Relaxed structures from a DFT study of BuOH adsorbed on bare β-Mo2N(001)

They can include metastable forms and reference structures, such as a clean host or a free molecule. Learned potentials proposed many of the starting structures, and made any amorphous part.

A slab (C4H10Mo64N32O), relaxed in r2SCAN+rVV10 with the first 48 atoms held:
111
Lattice="12.0144 0 0 0 12.0144 0 0 0 27" pbc="T T F"
Mo 3.004 0 5
Mo 9.011 0 5
Mo 0 3.004 5
Mo 6.007 3.004 5
Mo 3.004 6.007 5
Mo 9.011 6.007 5
Mo 0 9.011 5
Mo 6.007 9.011 5
N 4.505 1.502 5.111
N 10.513 1.502 5.111
N 1.502 4.505 5.111
N 7.509 4.505 5.111
N 4.505 7.509 5.111
N 10.513 7.509 5.111
N 1.502 10.513 5.111
N 7.509 10.513 5.111
Mo 0 0 5.221
Mo 6.007 0 5.221
Mo 3.004 3.004 5.221
Mo 9.011 3.004 5.221
Mo 0 6.007 5.221
Mo 6.007 6.007 5.221
Mo 3.004 9.011 5.221
Mo 9.011 9.011 5.221
Mo 1.502 1.502 6.975
Mo 7.509 1.502 6.975
Mo 4.505 4.505 6.975
Mo 10.513 4.505 6.975
Mo 1.502 7.509 6.975
Mo 7.509 7.509 6.975
Mo 4.505 10.513 6.975
Mo 10.513 10.513 6.975
N 3.004 0 7.085
N 9.011 0 7.085
N 0 3.004 7.085
N 6.007 3.004 7.085
N 3.004 6.007 7.085
N 9.011 6.007 7.085
N 0 9.011 7.085
N 6.007 9.011 7.085
Mo 4.505 1.502 7.196
Mo 10.513 1.502 7.196
Mo 1.502 4.505 7.196
Mo 7.509 4.505 7.196
Mo 4.505 7.509 7.196
Mo 10.513 7.509 7.196
Mo 1.502 10.513 7.196
Mo 7.509 10.513 7.196
N 1.505 1.497 9.038
N 7.507 1.501 9.078
N 4.502 4.499 9.08
N 10.514 4.504 9.088
N 1.503 7.512 9.079
N 7.509 7.509 9.086
N 4.503 10.515 9.069
N 10.517 10.515 9.077
Mo 0.014 0.01 9.166
Mo 6.001 0.001 9.183
Mo 2.994 2.987 9.173
Mo 9.008 3.009 9.188
Mo 6.003 6.002 9.19
Mo 12.009 6.011 9.186
Mo 3.004 9.016 9.184
Mo 9.017 9.015 9.189
Mo 2.996 0.007 9.321
Mo 0.01 2.994 9.315
Mo 6.009 3.004 9.305
Mo 3.006 6.01 9.303
Mo 9.01 6.008 9.311
Mo 0.001 9.012 9.305
Mo 6.005 9.012 9.308
Mo 9.008 12.012 9.303
Mo 4.517 1.508 10.971
Mo 10.5 1.492 10.968
Mo 1.509 4.526 10.967
Mo 7.515 4.507 10.97
Mo 4.5 7.511 10.97
Mo 10.51 7.502 10.971
Mo 1.49 10.502 10.967
Mo 7.505 10.515 10.969
Mo 1.497 1.52 11.102
Mo 7.527 1.511 11.067
Mo 4.532 4.542 11.068
Mo 10.535 4.485 11.079
Mo 1.497 7.499 11.068
Mo 7.505 7.513 11.072
Mo 4.505 10.505 11.071
Mo 10.48 10.489 11.065
N 6.017 0.003 11.349
N 3.016 3.027 11.313
N 12.002 12.002 11.307
N 9.013 3.009 11.371
N 6.018 6.022 11.381
N 12.009 6.01 11.369
N 2.999 9.007 11.36
N 8.999 9.002 11.379
H 3.963 1.109 13.281
O 1.295 1.657 13.361
H 0.573 2.303 13.406
H 4.76 10.833 13.396
H 2.237 11.368 13.623
H 2.7 3.028 14.066
H 3.798 9.571 14.2
C 3.438 1.012 14.251
C 2.328 2.029 14.31
C 4.138 10.604 14.28
C 2.982 11.583 14.401
H 4.181 1.272 15.012
H 4.827 10.68 15.125
H 1.866 2.042 15.301
H 2.472 11.451 15.361

A slab (C4H10Mo64N32O), relaxed in r2SCAN+rVV10 with the first 48 atoms held:
111
Lattice="12.0144 0 0 0 12.0144 0 0 0 27" pbc="T T F"
Mo 3.004 0 5
Mo 9.011 0 5
Mo 0 3.004 5
Mo 6.007 3.004 5
Mo 3.004 6.007 5
Mo 9.011 6.007 5
Mo 0 9.011 5
Mo 6.007 9.011 5
N 4.505 1.502 5.111
N 10.513 1.502 5.111
N 1.502 4.505 5.111
N 7.509 4.505 5.111
N 4.505 7.509 5.111
N 10.513 7.509 5.111
N 1.502 10.513 5.111
N 7.509 10.513 5.111
Mo 0 0 5.221
Mo 6.007 0 5.221
Mo 3.004 3.004 5.221
Mo 9.011 3.004 5.221
Mo 0 6.007 5.221
Mo 6.007 6.007 5.221
Mo 3.004 9.011 5.221
Mo 9.011 9.011 5.221
Mo 1.502 1.502 6.975
Mo 7.509 1.502 6.975
Mo 4.505 4.505 6.975
Mo 10.513 4.505 6.975
Mo 1.502 7.509 6.975
Mo 7.509 7.509 6.975
Mo 4.505 10.513 6.975
Mo 10.513 10.513 6.975
N 3.004 0 7.085
N 9.011 0 7.085
N 0 3.004 7.085
N 6.007 3.004 7.085
N 3.004 6.007 7.085
N 9.011 6.007 7.085
N 0 9.011 7.085
N 6.007 9.011 7.085
Mo 4.505 1.502 7.196
Mo 10.513 1.502 7.196
Mo 1.502 4.505 7.196
Mo 7.509 4.505 7.196
Mo 4.505 7.509 7.196
Mo 10.513 7.509 7.196
Mo 1.502 10.513 7.196
Mo 7.509 10.513 7.196
N 4.505 10.51 9.038
N 1.502 1.5 9.084
N 7.505 1.496 9.083
N 4.506 4.507 9.079
N 10.514 4.507 9.086
N 1.506 7.513 9.079
N 7.506 7.512 9.071
N 10.509 10.511 9.079
Mo 12.011 0.002 9.186
Mo 3.002 3.006 9.186
Mo 9.009 2.999 9.19
Mo 0.008 6.013 9.19
Mo 6.01 6.01 9.183
Mo 3.013 9.019 9.174
Mo 9.004 9.011 9.183
Mo 5.997 11.999 9.185
Mo 0 3.004 9.31
Mo 6.005 3.001 9.305
Mo 3.005 6.009 9.306
Mo 9.011 6.008 9.307
Mo 0.001 9.012 9.305
Mo 6 9.023 9.321
Mo 3.015 12.009 9.317
Mo 9.009 12.013 9.306
Mo 4.515 1.525 10.967
Mo 10.518 1.502 10.97
Mo 1.5 4.5 10.973
Mo 7.504 4.506 10.969
Mo 4.494 7.49 10.966
Mo 10.509 7.511 10.97
Mo 1.482 10.501 10.963
Mo 7.523 10.519 10.974
Mo 1.507 1.499 11.071
Mo 7.534 1.531 11.071
Mo 4.498 4.503 11.07
Mo 10.507 4.508 11.072
Mo 1.477 7.487 11.069
Mo 7.515 7.498 11.068
Mo 4.509 10.534 11.099
Mo 10.529 10.523 11.068
N 6.02 0.022 11.338
N 2.998 9.007 11.329
N 0.007 0.007 11.374
N 3 3.003 11.372
N 9.021 3.015 11.379
N 6.006 6.003 11.362
N 12.003 5.997 11.374
N 9.02 9.014 11.352
O 4.297 10.54 13.329
H 7.008 10.034 13.367
H 7.882 7.747 13.456
H 3.822 9.728 13.553
H 5.375 8.173 13.651
H 5.595 11.874 14.119
H 6.989 6.464 14.297
C 6.46 9.903 14.318
C 5.284 10.853 14.339
C 7.28 7.513 14.351
C 6.079 8.438 14.455
H 7.157 10.199 15.11
H 7.966 7.642 15.192
H 4.776 10.836 15.308
H 5.554 8.273 15.403

A slab (C4H10Mo64N32O), relaxed in r2SCAN+rVV10 with the first 48 atoms held:
111
Lattice="12.0144 0 0 0 12.0144 0 0 0 27" pbc="T T F"
Mo 3.004 0 5
Mo 9.011 0 5
Mo 0 3.004 5
Mo 6.007 3.004 5
Mo 3.004 6.007 5
Mo 9.011 6.007 5
Mo 0 9.011 5
Mo 6.007 9.011 5
N 4.505 1.502 5.111
N 10.513 1.502 5.111
N 1.502 4.505 5.111
N 7.509 4.505 5.111
N 4.505 7.509 5.111
N 10.513 7.509 5.111
N 1.502 10.513 5.111
N 7.509 10.513 5.111
Mo 0 0 5.221
Mo 6.007 0 5.221
Mo 3.004 3.004 5.221
Mo 9.011 3.004 5.221
Mo 0 6.007 5.221
Mo 6.007 6.007 5.221
Mo 3.004 9.011 5.221
Mo 9.011 9.011 5.221
Mo 1.502 1.502 6.975
Mo 7.509 1.502 6.975
Mo 4.505 4.505 6.975
Mo 10.513 4.505 6.975
Mo 1.502 7.509 6.975
Mo 7.509 7.509 6.975
Mo 4.505 10.513 6.975
Mo 10.513 10.513 6.975
N 3.004 0 7.085
N 9.011 0 7.085
N 0 3.004 7.085
N 6.007 3.004 7.085
N 3.004 6.007 7.085
N 9.011 6.007 7.085
N 0 9.011 7.085
N 6.007 9.011 7.085
Mo 4.505 1.502 7.196
Mo 10.513 1.502 7.196
Mo 1.502 4.505 7.196
Mo 7.509 4.505 7.196
Mo 4.505 7.509 7.196
Mo 10.513 7.509 7.196
Mo 1.502 10.513 7.196
Mo 7.509 10.513 7.196
N 4.505 10.512 9.037
N 1.504 1.501 9.081
N 7.502 1.497 9.069
N 4.505 4.503 9.079
N 10.51 4.503 9.089
N 1.508 7.516 9.085
N 7.507 7.51 9.081
N 10.512 10.514 9.079
Mo 0 0.004 9.184
Mo 3.004 2.999 9.192
Mo 9.001 2.995 9.193
Mo 0.005 6.013 9.191
Mo 6.011 6.005 9.184
Mo 3.02 9.028 9.184
Mo 9.011 9.009 9.187
Mo 5.993 12.003 9.151
Mo 9.009 0.001 9.306
Mo 0.002 3.006 9.309
Mo 6.011 3.007 9.305
Mo 3.002 6.006 9.307
Mo 9.012 6.009 9.309
Mo 5.999 9.021 9.317
Mo 12.011 9.008 9.306
Mo 3.01 12.007 9.315
Mo 4.516 1.507 10.967
Mo 10.524 1.503 10.97
Mo 1.506 4.496 10.972
Mo 7.512 4.517 10.966
Mo 4.497 7.487 10.967
Mo 10.506 7.513 10.972
Mo 1.481 10.502 10.967
Mo 7.524 10.52 10.964
Mo 1.506 1.494 11.069
Mo 7.548 1.545 11.071
Mo 4.507 4.514 11.067
Mo 10.525 4.514 11.075
Mo 1.474 7.482 11.074
Mo 7.498 7.521 11.069
Mo 4.478 10.514 11.102
Mo 10.508 10.516 11.068
N 6.03 0.002 11.272
N 2.986 8.99 11.344
N 3.006 3.004 11.371
N 9.034 3.025 11.377
N 6.012 6.008 11.369
N 12.008 5.999 11.381
N 9.011 9.01 11.371
N 12.013 12.013 11.367
H 4.77 1.106 13.308
H 7.032 1.944 13.347
O 4.409 10.399 13.365
H 3.847 9.615 13.453
H 6.631 11.46 13.789
H 2.927 11.71 14.015
C 4.877 0.579 14.274
H 8.307 1.165 14.33
C 7.252 1.436 14.308
C 3.943 11.41 14.297
C 6.343 0.233 14.493
H 4.527 1.294 15.026
H 7.075 2.206 15.063
H 3.929 10.95 15.29
H 6.473 11.829 15.497

A slab (C4H10Mo64N32O), relaxed in r2SCAN+rVV10 with the first 48 atoms held:
111
Lattice="12.0144 0 0 0 12.0144 0 0 0 27" pbc="T T F"
Mo 3.004 0 5
Mo 9.011 0 5
Mo 0 3.004 5
Mo 6.007 3.004 5
Mo 3.004 6.007 5
Mo 9.011 6.007 5
Mo 0 9.011 5
Mo 6.007 9.011 5
N 4.505 1.502 5.111
N 10.513 1.502 5.111
N 1.502 4.505 5.111
N 7.509 4.505 5.111
N 4.505 7.509 5.111
N 10.513 7.509 5.111
N 1.502 10.513 5.111
N 7.509 10.513 5.111
Mo 0 0 5.221
Mo 6.007 0 5.221
Mo 3.004 3.004 5.221
Mo 9.011 3.004 5.221
Mo 0 6.007 5.221
Mo 6.007 6.007 5.221
Mo 3.004 9.011 5.221
Mo 9.011 9.011 5.221
Mo 1.502 1.502 6.975
Mo 7.509 1.502 6.975
Mo 4.505 4.505 6.975
Mo 10.513 4.505 6.975
Mo 1.502 7.509 6.975
Mo 7.509 7.509 6.975
Mo 4.505 10.513 6.975
Mo 10.513 10.513 6.975
N 3.004 0 7.085
N 9.011 0 7.085
N 0 3.004 7.085
N 6.007 3.004 7.085
N 3.004 6.007 7.085
N 9.011 6.007 7.085
N 0 9.011 7.085
N 6.007 9.011 7.085
Mo 4.505 1.502 7.196
Mo 10.513 1.502 7.196
Mo 1.502 4.505 7.196
Mo 7.509 4.505 7.196
Mo 4.505 7.509 7.196
Mo 10.513 7.509 7.196
Mo 1.502 10.513 7.196
Mo 7.509 10.513 7.196
N 10.514 10.511 9.038
N 1.497 1.496 9.081
N 7.511 1.503 9.083
N 4.506 4.506 9.086
N 10.512 4.509 9.077
N 1.497 7.511 9.08
N 7.517 7.511 9.078
N 4.505 10.512 9.079
Mo 6.007 0.006 9.184
Mo 2.999 2.996 9.19
Mo 9.006 3.006 9.183
Mo 6.014 6.01 9.188
Mo 12.008 6.015 9.191
Mo 3.002 9.009 9.184
Mo 9.03 9.014 9.181
Mo 12.004 12.003 9.178
Mo 3.004 -0.001 9.306
Mo 0.003 3.005 9.305
Mo 6.007 3.004 9.31
Mo 3.001 6.004 9.307
Mo 9.012 6.007 9.309
Mo 6.01 9.014 9.302
Mo 12.003 9.015 9.321
Mo 9.02 12.002 9.315
Mo 4.513 1.5 10.974
Mo 10.523 1.521 10.968
Mo 1.505 4.508 10.975
Mo 7.51 4.5 10.969
Mo 4.5 7.511 10.969
Mo 10.509 7.501 10.993
Mo 1.523 10.524 10.961
Mo 7.49 10.505 10.969
Mo 1.524 1.527 11.072
Mo 7.521 1.488 11.072
Mo 4.503 4.509 11.073
Mo 10.514 4.481 11.066
Mo 1.518 7.511 11.066
Mo 7.461 7.488 11.064
Mo 4.509 10.508 11.069
Mo 10.512 10.52 11.099
N 0.01 0.013 11.336
N 8.989 9.004 11.314
N 6.005 0.001 11.365
N 3.016 3.011 11.376
N 9.005 3 11.371
N 0.009 5.996 11.352
N 5.994 5.994 11.381
N 3.007 9.013 11.371
H 11.15 7.881 13.211
O 10.695 10.463 13.317
H 9.499 7.3 13.597
H 11.219 11.205 13.639
H 8.834 9.774 13.791
H 11.173 5.501 13.989
C 10.475 7.553 14.032
C 9.768 9.981 14.32
C 11.078 6.327 14.697
C 10.31 8.734 14.983
H 9.591 10.783 15.04
H 0.062 6.542 15.085
H 10.455 5.992 15.53
H 11.272 8.965 15.457
H 9.622 8.456 15.789

A slab (C4H10Mo64N32O), relaxed in rev-vdW-DF2 with the first 48 atoms held:
111
Lattice="12.0456 0 0 0 12.0456 0 0 0 27.0702" pbc="T T F"
Mo 3.012 0 5.013
Mo 9.034 0 5.013
Mo 0 3.012 5.013
Mo 6.023 3.012 5.013
Mo 3.012 6.023 5.013
Mo 9.034 6.023 5.013
Mo 0 9.034 5.013
Mo 6.023 9.034 5.013
N 4.517 1.506 5.124
N 10.54 1.506 5.124
N 1.506 4.517 5.124
N 7.529 4.517 5.124
N 4.517 7.529 5.124
N 10.54 7.529 5.124
N 1.506 10.54 5.124
N 7.529 10.54 5.124
Mo 0 0 5.235
Mo 6.023 0 5.235
Mo 3.012 3.012 5.235
Mo 9.034 3.012 5.235
Mo 0 6.023 5.235
Mo 6.023 6.023 5.235
Mo 3.012 9.034 5.235
Mo 9.034 9.034 5.235
Mo 1.506 1.506 6.993
Mo 7.529 1.506 6.993
Mo 4.517 4.517 6.993
Mo 10.54 4.517 6.993
Mo 1.506 7.529 6.993
Mo 7.529 7.529 6.993
Mo 4.517 10.54 6.993
Mo 10.54 10.54 6.993
N 3.012 0 7.103
N 9.034 0 7.103
N 0 3.012 7.103
N 6.023 3.012 7.103
N 3.012 6.023 7.103
N 9.034 6.023 7.103
N 0 9.034 7.103
N 6.023 9.034 7.103
Mo 4.517 1.506 7.215
Mo 10.54 1.506 7.215
Mo 1.506 4.517 7.215
Mo 7.529 4.517 7.215
Mo 4.517 7.529 7.215
Mo 10.54 7.529 7.215
Mo 1.506 10.54 7.215
Mo 7.529 10.54 7.215
N 1.509 1.501 9.067
N 7.527 1.505 9.104
N 4.515 4.513 9.105
N 10.542 4.515 9.113
N 1.506 7.53 9.104
N 7.529 7.529 9.11
N 4.516 10.542 9.1
N 10.543 10.542 9.103
Mo 0.011 0.009 9.191
Mo 6.019 0.002 9.209
Mo 3.004 2.998 9.198
Mo 9.034 3.016 9.209
Mo 6.019 6.019 9.211
Mo 12.04 6.024 9.207
Mo 3.011 9.037 9.209
Mo 9.039 9.038 9.211
Mo 3.004 0.006 9.338
Mo 0.009 3.003 9.335
Mo 6.024 3.011 9.325
Mo 3.013 6.025 9.324
Mo 9.034 6.023 9.33
Mo 0.002 9.036 9.326
Mo 6.022 9.034 9.328
Mo 9.031 12.043 9.324
Mo 4.528 1.51 11.009
Mo 10.527 1.498 11.007
Mo 1.511 4.537 11.006
Mo 7.533 4.518 11.01
Mo 4.514 7.53 11.01
Mo 10.538 7.523 11.011
Mo 1.496 10.529 11.007
Mo 7.526 10.541 11.009
Mo 1.499 1.521 11.135
Mo 7.539 1.511 11.1
Mo 4.54 4.546 11.101
Mo 10.557 4.5 11.111
Mo 1.504 7.525 11.101
Mo 7.528 7.529 11.104
Mo 4.517 10.533 11.101
Mo 10.515 10.52 11.099
N 3.022 3.031 11.336
N 12.035 12.033 11.331
N 6.031 0 11.376
N 9.034 3.015 11.387
N 6.032 6.034 11.397
N 12.042 6.027 11.384
N 3.009 9.032 11.385
N 9.025 9.027 11.395
H 3.943 1.097 13.332
O 1.274 1.67 13.393
H 0.543 2.324 13.424
H 4.717 10.784 13.519
H 2.228 11.376 13.744
H 2.686 3.056 14.093
C 3.421 1.03 14.317
C 2.307 2.053 14.349
H 3.798 9.606 14.494
C 4.134 10.651 14.458
C 2.97 11.633 14.523
H 4.174 1.321 15.069
H 1.831 2.082 15.343
H 4.858 10.817 15.271
H 2.447 11.54 15.491

A slab (C4H10Mo64N32O), relaxed in vdW-DF2 with the first 48 atoms held:
111
Lattice="12.3616 0 0 0 12.3616 0 0 0 27.7803" pbc="T T F"
Mo 3.091 0 5.144
Mo 9.271 0 5.144
Mo 0 3.091 5.144
Mo 6.181 3.091 5.144
Mo 3.091 6.181 5.144
Mo 9.271 6.181 5.144
Mo 0 9.271 5.144
Mo 6.181 9.271 5.144
N 4.635 1.545 5.259
N 10.817 1.545 5.259
N 1.545 4.635 5.259
N 7.726 4.635 5.259
N 4.635 7.726 5.259
N 10.817 7.726 5.259
N 1.545 10.817 5.259
N 7.726 10.817 5.259
Mo 0 0 5.372
Mo 6.181 0 5.372
Mo 3.091 3.091 5.372
Mo 9.271 3.091 5.372
Mo 0 6.181 5.372
Mo 6.181 6.181 5.372
Mo 3.091 9.271 5.372
Mo 9.271 9.271 5.372
Mo 1.545 1.545 7.177
Mo 7.726 1.545 7.177
Mo 4.635 4.635 7.177
Mo 10.817 4.635 7.177
Mo 1.545 7.726 7.177
Mo 7.726 7.726 7.177
Mo 4.635 10.817 7.177
Mo 10.817 10.817 7.177
N 3.091 0 7.29
N 9.271 0 7.29
N 0 3.091 7.29
N 6.181 3.091 7.29
N 3.091 6.181 7.29
N 9.271 6.181 7.29
N 0 9.271 7.29
N 6.181 9.271 7.29
Mo 4.635 1.545 7.404
Mo 10.817 1.545 7.404
Mo 1.545 4.635 7.404
Mo 7.726 4.635 7.404
Mo 4.635 7.726 7.404
Mo 10.817 7.726 7.404
Mo 1.545 10.817 7.404
Mo 7.726 10.817 7.404
N 1.547 1.54 9.315
Mo 0.013 0.01 9.431
N 7.725 1.546 9.357
N 4.628 4.627 9.363
N 10.819 4.633 9.364
N 1.545 7.727 9.358
N 7.727 7.727 9.368
N 4.633 10.819 9.358
N 10.822 10.821 9.354
Mo 6.178 0.002 9.461
Mo 3.074 3.071 9.461
Mo 9.273 3.097 9.459
Mo 6.176 6.178 9.464
Mo 12.356 6.18 9.458
Mo 3.09 9.274 9.463
Mo 9.279 9.279 9.465
Mo 3.082 0.008 9.63
Mo 0.012 3.082 9.629
Mo 6.184 3.094 9.615
Mo 3.095 6.185 9.614
Mo 9.271 6.181 9.621
Mo 0.002 9.272 9.616
Mo 6.18 9.27 9.618
Mo 9.267 12.358 9.612
Mo 10.804 1.53 11.316
Mo 4.657 1.555 11.314
Mo 7.733 4.635 11.319
Mo 1.554 4.663 11.316
Mo 4.632 7.732 11.32
Mo 10.818 7.715 11.32
Mo 1.527 10.806 11.316
Mo 7.717 10.82 11.318
Mo 7.74 1.548 11.409
Mo 1.558 1.573 11.448
Mo 10.831 4.616 11.418
Mo 4.672 4.675 11.412
Mo 1.55 7.732 11.41
Mo 7.727 7.725 11.416
Mo 4.631 10.811 11.407
Mo 10.775 10.78 11.407
N 12.351 12.349 11.614
N 6.185 -0.001 11.69
N 3.116 3.123 11.655
N 9.271 3.093 11.694
N -0.001 6.186 11.689
N 6.195 6.198 11.71
N 3.09 9.274 11.702
N 9.256 9.258 11.71
O 1.373 1.601 13.784
H 4.065 1.178 13.874
H 0.516 2.039 13.933
H 4.93 11.15 14.252
H 2.657 3.117 14.485
H 2.465 11.685 14.493
C 3.546 1.165 14.845
C 2.353 2.111 14.782
C 4.431 11.155 15.23
C 3.194 12.071 15.213
H 4.157 10.124 15.465
H 4.256 1.58 15.57
H 1.83 2.151 15.741
H 5.169 11.491 15.964
H 2.704 12.055 16.194
